Relaxed surfaces of RbZnAlF6 (Imma)

Miller indices refer to the conventional cell with roughly a = 7.0 Å, b = 7.1 Å, c = 10.0 Å. A slab's termination, or an adsorbate's site, needn't be the most stable one. Unless it was free, the lattice is the bulk crystal's, which may come from another functional.

A (101) slab (8 Al, 48 F, 8 Rb and 8 Zn atoms), relaxed in r2SCAN+rVV10 with the first 28 atoms held:
72
Lattice="7.0474 0 0 -0.0746 12.2492 0 0 0 27.3878" pbc="T T F"
Zn 3.511 2.041 12.025
Zn 1.731 5.104 12.025
Al 5.254 5.104 12.025
Zn -0.05 8.166 12.025
Al 1.693 11.228 12.025
Zn 5.217 11.228 12.025
F 2 3.212 12.533
F 5.486 9.336 12.533
F 4.909 3.431 12.555
F 3.63 5.631 12.555
F 1.348 9.556 12.555
F 0.069 11.756 12.555
F 5.847 5.449 13.694
F 2.286 11.573 13.694
F 3.644 1.542 14
F 1.362 5.466 14
F 0.083 7.666 14
F 4.848 11.591 14
Rb 6.986 2.013 14.219
Rb 3.425 8.138 14.219
Al 3.523 0 14.897
Al -0.038 6.124 14.897
Rb 3.547 4.111 15.575
Rb -0.014 10.236 15.575
F 2.124 0.658 15.794
F 6.889 4.582 15.794
F 5.61 6.782 15.794
F 3.328 10.707 15.794
F 3.646 3.492 7.73
F 5.829 9.59 7.964
F 0.265 11.872 8.275
F 1.433 9.507 8.372
F 3.334 5.898 8.634
Rb 0.647 6.818 8.569
Rb 3.215 11.999 8.694
Al -0.034 10.301 9.026
Al 3.391 4.24 9.212
Rb 3.907 8.423 9.87
F 3.459 2.603 10.039
F 1.828 4.46 9.961
F 5.631 11.048 10.04
Rb 0.032 1.875 10.107
F 6.801 8.808 10.143
F 4.713 4.703 10.313
F 1.111 10.931 10.384
F 1.44 6.946 11.423
F 2.132 0.669 11.521
F 5.608 6.762 11.492
F 3.33 10.725 11.498
F 5.024 0.89 11.61
F 6.881 4.554 11.57
F 4.731 0.794 16.068
F 1.142 6.64 16.118
F 1.994 8.79 16.689
F 3.386 6.642 17.205
F 4.85 9.031 17.418
F 6.832 0.448 17.499
F 1.327 2.844 17.5
Zn 1.725 0.93 17.741
Zn 5.277 7.175 17.73
Al 1.767 7.296 17.735
Al 5.141 0.942 17.782
Zn 0.07 4.281 17.797
Zn 3.23 9.994 17.808
F 5.717 2.597 17.893
F 0.094 7.794 18.138
F 1.928 11.343 18.243
F 3.543 1.527 18.262
F 5.634 5.36 18.301
F 1.403 5.644 18.41
F 4.681 11.612 18.358
F 2.586 8.275 18.972

A (110) slab (12 Al, 72 F, 12 Rb and 12 Zn atoms), relaxed in r2SCAN+rVV10 with the first 50 atoms held:
108
Lattice="9.9839 0 0 0 9.9491 0 0 0 30.8754" pbc="T T F"
F 3.593 1.251 12.431
F 8.584 6.226 12.431
F 3.276 3.723 12.75
F 8.268 8.698 12.75
F 6.284 0.88 12.942
F 1.292 2.084 12.942
Rb 6.284 3.8 12.942
F 1.292 5.854 12.942
F 6.284 7.059 12.942
Rb 1.292 8.774 12.942
F 9.292 3.723 13.134
F 4.3 8.698 13.134
F 8.975 1.251 13.453
F 3.984 6.226 13.453
Zn 7.541 0 14.19
Al 0.053 2.487 14.19
Zn 2.549 4.975 14.19
Al 5.045 7.462 14.19
F 1.114 3.723 14.927
F 6.106 8.698 14.927
F 0.797 1.251 15.246
F 5.789 6.226 15.246
Rb 3.806 1.175 15.438
F 8.798 2.89 15.438
F 3.806 4.095 15.438
Rb 8.798 6.149 15.438
F 3.806 7.865 15.438
F 8.798 9.07 15.438
F 6.814 1.251 15.63
F 1.822 6.226 15.63
F 6.497 3.723 15.949
F 1.505 8.698 15.949
Zn 0.071 0 16.686
Al 7.558 2.487 16.686
Zn 5.062 4.975 16.686
Al 2.567 7.462 16.686
F 8.62 1.251 17.423
F 3.628 6.226 17.423
F 8.303 3.723 17.742
F 3.311 8.698 17.742
F 1.327 0.88 17.934
F 6.319 2.084 17.934
Rb 1.327 3.8 17.934
F 6.319 5.854 17.934
F 1.327 7.059 17.934
Rb 6.319 8.774 17.934
F 4.336 3.723 18.126
F 9.328 8.698 18.126
F 4.019 1.251 18.445
F 9.011 6.226 18.445
F 0.95 6.61 7.824
Rb 1.626 3.907 7.942
F 1.503 1.252 7.952
F 4.354 1.501 8.322
F 6.724 3.194 8.447
F 4.296 4.12 8.367
F 8.633 6.116 8.64
Zn 2.685 0.478 9.097
Al 0.021 7.174 9.141
Al 5.104 2.823 9.239
F 0.762 8.731 9.24
Zn 7.355 4.789 9.457
F 3.737 9.318 10.238
F 5.861 1.574 10.338
F 3.607 2.739 10.34
Rb 8.733 1.017 10.433
F 5.689 4.103 10.425
F 0.817 6.241 10.37
F 8.794 7.864 10.391
F 8.748 3.984 10.498
Rb 3.785 6.23 10.584
F 6.765 6.329 10.565
F 1.69 1.155 10.745
F 1.43 3.706 10.975
F 6.455 8.768 11.005
Zn 5.052 0.115 11.601
Al 2.502 2.469 11.698
Zn 0.03 4.939 11.737
Al 7.527 7.499 11.671
Zn 2.589 9.914 19.139
Al 5.076 2.525 19.204
Al 0.117 7.443 19.177
Zn 7.551 5.09 19.274
F 6.148 3.793 19.871
F 1.189 8.68 19.9
F 0.929 6.13 20.13
Rb 8.819 1.256 20.291
F 5.838 1.355 20.31
Rb 3.87 5.991 20.443
F 3.855 8.958 20.378
F 6.914 9.078 20.45
F 1.803 1.267 20.505
F 3.809 2.889 20.485
F 6.743 6.549 20.538
F 8.997 7.713 20.535
F 8.866 4.343 20.638
Zn 5.248 9.764 21.419
F 1.858 3.757 21.636
Al 7.499 7.798 21.636
Al 2.598 2.199 21.735
Zn 9.918 5.452 21.778
F 3.97 1.142 22.236
F 5.879 8.169 22.429
F 8.307 9.095 22.509
F 8.249 6.476 22.553
F 1.116 6.226 22.923
Rb 0.993 8.882 22.933
F 1.669 1.636 23.052

A (211) slab (8 Al, 48 F, 8 Rb and 8 Zn atoms), relaxed in r2SCAN+rVV10 with the first 29 atoms held:
72
Lattice="7.0474 0 0 -3.4618 11.7129 0 0 0 27.6382" pbc="T T F"
F 1.95 4.1 11.856
F -0.219 2.402 12.092
F 3.919 2.583 12.219
Rb -1.742 8.069 12.181
F 5.184 0.227 12.551
Zn 0.05 4.3 12.577
Al 3.574 4.3 12.577
F 1.963 8.373 12.603
Al 1.843 10.156 12.577
F 3.229 6.017 12.935
Rb 1.842 0.531 12.973
F 0.319 6.198 13.062
F 5.198 4.5 13.297
F 3.242 10.29 13.681
F 0.68 10.155 13.957
Zn 1.83 6.969 14.079
F 2.98 3.782 14.2
F 0.419 3.648 14.476
F -1.537 9.438 14.86
F 3.342 7.739 15.095
Rb 5.281 1.694 15.184
F 0.432 7.92 15.222
F 1.939 1.997 15.606
Al 1.818 3.781 15.58
F 1.698 5.565 15.555
Al 0.087 9.637 15.58
Zn 3.611 9.637 15.58
F -0.258 11.355 15.939
Rb -1.644 5.868 15.977
F -2.589 10.281 7.972
F -0.478 4.853 8.249
F 3.84 4.867 8.545
Zn -1.876 8.459 8.642
F -0.075 8.958 8.683
F 1.956 10.66 8.811
Rb 1.498 2.97 9.202
Al 5.325 4.832 9.459
F -1.71 6.754 9.516
F 3.456 8.677 9.48
Al 3.566 10.57 9.514
F 5.391 3.02 9.641
Zn 0.174 10.649 9.647
F -0.021 0.596 9.836
F 3.734 0.775 10.131
Rb 1.782 6.572 10.092
F -1.8 10.363 10.261
F -0.386 4.955 10.726
Zn 5.332 1.641 11.033
F 4.191 4.883 10.972
F 2.967 10.282 11.199
F 0.438 9.954 11.477
F 1.744 9.873 16.269
F -3.099 11.463 16.316
F 3.259 3.864 16.616
F 0.576 3.714 16.925
Zn 1.948 0.696 17.17
F -0.453 9.15 17.235
F 4.213 8.707 17.354
F 3.549 1.633 18.003
F 0.546 1.668 18.291
Rb 1.858 7.189 18.456
Zn 3.716 3.514 18.571
Al -1.773 9.302 18.625
F -1.379 11.007 18.603
Al 0.323 3.424 18.667
F 3.944 5.344 18.665
Rb 2.064 11.411 18.733
F 0.094 5.096 18.912
F 5.696 3.004 19.01
F 1.88 3.387 19.459
F -0.717 8.391 19.563
F 3.882 9.496 19.636

A (011) slab (4 Al, 24 F, 4 Rb and 4 Zn atoms), relaxed in r2SCAN+rVV10 with the first 16 atoms held:
36
Lattice="7.0347 0 0 3.5173 6.1069 0 0 0 27.4419" pbc="T T F"
F 1.534 0.632 11.648
F 5.501 0.632 11.648
F 3.517 4.665 11.734
Zn 7.035 1.94 11.968
Al 5.276 4.994 11.968
Al 8.793 4.994 11.968
F 7.035 5.322 12.201
F 5.501 3.249 12.287
F 8.568 3.249 12.287
F 5.051 5.262 13.721
F 9.018 5.262 13.721
F 7.035 1.629 13.921
Rb 3.517 1.87 14.092
Zn 3.517 5.992 14.853
Rb 7.035 4.008 15.615
F 3.517 4.249 15.786
F 6.574 4.874 7.737
Rb 0.807 0.115 8.349
F 1.797 2.675 8.275
Zn 7.397 3.761 8.944
F 6.788 2.231 10.005
Rb 3.767 2.209 10.087
F 5.535 4.681 10.239
F 8.576 4.757 10.204
F 5.451 0.751 15.922
F 1.445 0.593 16.04
F 2.016 2.619 17.301
F 3.489 0.378 17.424
Al 5.211 0.823 17.645
Zn 3.409 3.93 17.732
Al 1.698 0.873 17.833
F 6.909 1.283 17.954
F 4.743 2.452 18.019
F 4.82 5.225 18.08
F 9.044 5.314 18.204
F 2.112 1.235 19.419

A (101) slab (12 Al, 72 F, 12 Rb and 12 Zn atoms), relaxed in r2SCAN+rVV10 with the first 44 atoms held:
108
Lattice="7.0474 0 0 -0.0746 12.2492 0 0 0 33.1317" pbc="T T F"
F 5.847 5.449 13.694
F 2.286 11.573 13.694
F 3.644 1.542 14
F 1.362 5.466 14
F 0.083 7.666 14
F 4.848 11.591 14
Rb 6.986 2.013 14.219
Rb 3.425 8.138 14.219
Al 3.523 0 14.897
Al -0.038 6.124 14.897
Rb 3.547 4.111 15.575
Rb -0.014 10.236 15.575
F 2.124 0.658 15.794
F 6.889 4.582 15.794
F 5.61 6.782 15.794
F 3.328 10.707 15.794
F 4.686 0.676 16.1
F 1.125 6.8 16.1
F 6.903 0.493 17.239
F 5.624 2.693 17.239
F 3.342 6.618 17.239
F 2.063 8.817 17.239
F 1.486 2.913 17.261
F 4.972 9.037 17.261
Zn 1.755 1.02 17.769
Al 5.279 1.02 17.769
Zn -0.025 4.083 17.769
Al 1.718 7.145 17.769
Zn 5.241 7.145 17.769
Zn 3.461 10.207 17.769
F 3.655 1.548 18.299
F 5.511 5.253 18.277
F 1.373 5.473 18.299
F 0.094 7.672 18.299
F 1.95 11.377 18.277
F 4.859 11.597 18.299
F 5.872 1.365 19.438
F 2.311 7.49 19.438
F 1.387 1.383 19.744
F 0.108 3.583 19.744
F 4.873 7.508 19.744
F 3.594 9.708 19.744
Rb 3.449 4.054 19.963
Rb 6.936 10.179 19.963
F 3.653 3.495 7.726
F 5.865 9.574 7.957
F 0.3 11.858 8.301
F 1.464 9.493 8.397
Rb 0.678 6.802 8.569
F 3.39 5.9 8.68
Rb 3.225 12.003 8.739
Al -0.012 10.281 9.031
Al 3.426 4.229 9.218
F 1.849 4.455 9.95
Rb 3.936 8.399 9.893
F 3.453 2.587 10.036
F 5.644 11.025 10.039
Rb 0.051 1.871 10.103
F 6.808 8.79 10.146
F 4.822 4.615 10.261
F 1.105 10.89 10.42
F 1.446 6.938 11.431
F 2.142 0.647 11.516
F 5.702 6.707 11.457
F 3.346 10.707 11.516
F 5.031 0.878 11.601
F 6.905 4.452 11.602
Zn 3.519 2.048 12.021
Zn 1.707 5.082 12.013
Al 5.294 5.066 11.996
Zn -0.014 8.178 12.026
Al 1.704 11.207 12.044
Zn 5.263 11.211 12.018
F 3.636 5.622 12.362
F 2.024 3.216 12.546
F 5.478 9.312 12.542
F 4.876 3.44 12.591
F 1.383 9.532 12.603
F 0.086 11.756 12.597
Al -0.004 2.071 20.629
Al 3.474 8.153 20.629
F 5.626 2.773 21.524
F 2.073 8.854 21.513
Rb 3.225 12.189 21.517
F 3.262 6.566 21.561
F 0.002 0.662 21.675
F 1.219 2.935 21.8
Rb -0.012 6.21 21.756
F 4.634 8.654 21.88
F 5.498 10.872 22.397
F 6.867 8.734 22.984
F 3.293 2.531 23.201
F 1.255 11.092 23.25
F 4.843 4.94 23.312
Al 1.606 3.026 23.519
Zn 5.226 3.004 23.458
Zn 1.722 9.237 23.456
Al 5.239 9.39 23.467
Zn 3.55 6.346 23.556
Zn 6.69 12.085 23.593
F 2.194 4.665 23.746
F 3.564 9.908 23.823
F 5.483 1.184 24.038
F -0.004 3.621 23.957
F 2.044 7.422 24.027
F 1.232 1.466 24.14
F 4.862 7.749 24.176
F 6.006 10.384 24.719
